Relaxed surfaces of SnMg2I6 (P-31m)

Miller indices refer to the conventional cell with roughly a = 7.4 Å, c = 6.8 Å. A slab's termination, or an adsorbate's site, needn't be the most stable one. Unless it was free, the lattice is the bulk crystal's, which may come from another functional.

A (0001) slab (12 I, 4 Mg and 2 Sn atoms), relaxed in r2SCAN+rVV10:
18
Lattice="7.4241 0 0 -3.7121 6.4295 0 0 0 24.6846" pbc="T T F"
I 4.757 0 7.149
I 1.334 2.31 7.149
I -2.378 4.119 7.149
Sn 0 0 8.844
Mg 3.712 2.143 8.862
Mg 0 4.286 8.862
I 2.631 0 10.572
I -1.316 2.279 10.572
I 2.396 4.151 10.572
I 4.793 0 14.112
I 1.316 2.279 14.112
I -2.396 4.151 14.112
Sn 0 0 15.841
Mg 3.712 2.143 15.822
Mg 0 4.286 15.822
I 2.668 0 17.535
I -1.334 2.31 17.535
I 2.378 4.119 17.535

A (11-23) slab (36 I, 12 Mg and 6 Sn atoms), relaxed in r2SCAN+rVV10:
54
Lattice="12.859 0 0 6.4295 13.1232 0 0 0 28.4425" pbc="T T F"
I 4.121 0.966 7.397
I 8.738 0.966 7.397
I 12.859 0.878 7.457
I 8.74 10.54 9.053
I 16.978 10.54 9.053
Mg 2.093 0.235 9.213
Mg 10.766 0.235 9.213
I 12.859 10.88 9.244
Sn 6.429 0.789 9.331
I 10.637 7.61 11.092
I 15.081 7.61 11.092
I 6.429 7.274 11.206
Sn 6.429 10.43 11.237
I 12.859 0.467 11.316
Mg 10.686 10.567 11.275
Mg 15.031 10.567 11.275
I 3.973 0.304 11.476
I 8.886 0.304 11.476
I 4.084 4.407 13.014
I 8.775 4.407 13.014
I 12.859 4.25 13.207
Mg 4.283 7.324 13.22
Mg 8.576 7.324 13.22
Sn 12.859 7.401 13.291
I 12.859 10.553 13.261
I 8.675 10.244 13.402
I 17.043 10.244 13.402
I 2.246 1.299 15.04
I 10.613 1.299 15.04
I 6.429 0.989 15.181
Sn 6.429 4.142 15.152
Mg 2.146 4.219 15.222
Mg 10.712 4.219 15.222
I 6.429 7.292 15.235
I 10.514 7.136 15.429
I 15.204 7.136 15.429
I 10.402 11.238 16.966
I 15.316 11.238 16.966
I 6.429 11.075 17.127
Mg 4.257 0.976 17.167
Mg 8.602 0.976 17.167
Sn 12.859 1.113 17.206
I 12.859 4.268 17.236
I 4.207 3.932 17.351
I 8.651 3.932 17.351
Sn 12.859 10.753 19.111
I 6.429 0.662 19.198
Mg 8.522 11.308 19.229
Mg 17.196 11.308 19.229
I 2.31 1.002 19.39
I 10.549 1.002 19.39
I 10.55 10.577 21.046
I 15.167 10.577 21.046
I 6.429 10.665 20.986

A (10-12) slab (24 I, 8 Mg and 4 Sn atoms), relaxed in r2SCAN+rVV10 with the first 16 atoms held:
36
Lattice="7.4241 0 0 0 14.6135 0 0 0 28.461" pbc="T T F"
Sn 3.712 12.255 11.72
I 2.389 0.47 12.137
I 1.323 7.8 12.181
Mg 0 10.369 12.738
I 6.357 13.067 13.226
I 4.779 5.784 13.269
Mg 3.712 8.483 13.756
I 2.389 11.052 14.314
I 1.323 3.768 14.358
Sn 0 6.597 14.775
I 5.035 2.142 15.235
I 6.101 9.426 15.192
Mg 3.712 4.711 15.793
I 1.067 0.127 16.324
I 2.645 7.41 16.28
Mg 0 2.825 16.811
I 4.839 2.376 7.213
I 1.203 0.638 8.246
Sn 7.387 3.299 8.725
I 5.011 13.521 9.184
Mg 3.694 1.568 9.65
I 1.05 11.475 10.185
I 2.551 4.053 10.286
Mg 7.422 14.131 10.734
I 6.188 2.215 11.217
I 5.051 9.406 11.305
I 5.078 12.825 17.147
I 6.088 5.38 17.377
Sn 3.683 1.033 17.799
I 2.371 3.812 18.252
I 1.46 11.01 18.516
Mg 7.389 13.487 18.881
I 6.338 1.7 19.314
Mg 3.658 12.289 19.492
I 2.242 14.48 20.478
I 5.876 12.307 21.066

A (2-1-12) slab (30 I, 10 Mg and 5 Sn atoms), relaxed in r2SCAN+rVV10:
45
Lattice="10.1647 0 0 0 12.859 0 0 0 25.5037" pbc="T T F"
I 0.299 0 7.031
I 10.066 3.957 7.368
I 10.066 8.902 7.368
Sn 2.077 6.429 7.549
I 4.022 4.134 7.91
I 4.022 8.725 7.91
Mg 2.11 2.061 8.021
Mg 2.11 10.798 8.021
I 4.048 0 8.05
I 7.546 6.429 9.668
I 7.246 2.314 9.895
I 7.246 10.545 9.895
Sn 9.365 0 10.139
Mg 9.446 4.252 10.157
Mg 9.446 8.607 10.157
I 1.351 6.429 10.471
I 1.372 2.218 10.736
I 1.372 10.641 10.736
I 4.805 0 12.337
I 4.606 4.18 12.448
I 4.606 8.679 12.448
Mg 6.773 2.176 12.752
Sn 6.773 6.429 12.752
Mg 6.773 10.683 12.752
I 8.941 4.18 13.056
I 8.941 8.679 13.056
I 8.741 0 13.167
I 2.01 2.218 14.767
I 2.01 10.641 14.767
I 2.031 6.429 15.033
Mg 4.101 4.252 15.347
Mg 4.101 8.607 15.347
Sn 4.182 0 15.365
I 6.301 2.314 15.609
I 6.301 10.545 15.609
I 6 6.429 15.836
I 9.498 0 17.453
Mg 1.271 2.061 17.483
Mg 1.271 10.798 17.483
I 9.524 4.134 17.594
I 9.524 8.725 17.594
Sn 1.304 6.429 17.955
I 3.48 3.957 18.136
I 3.48 8.902 18.136
I 3.082 0 18.473
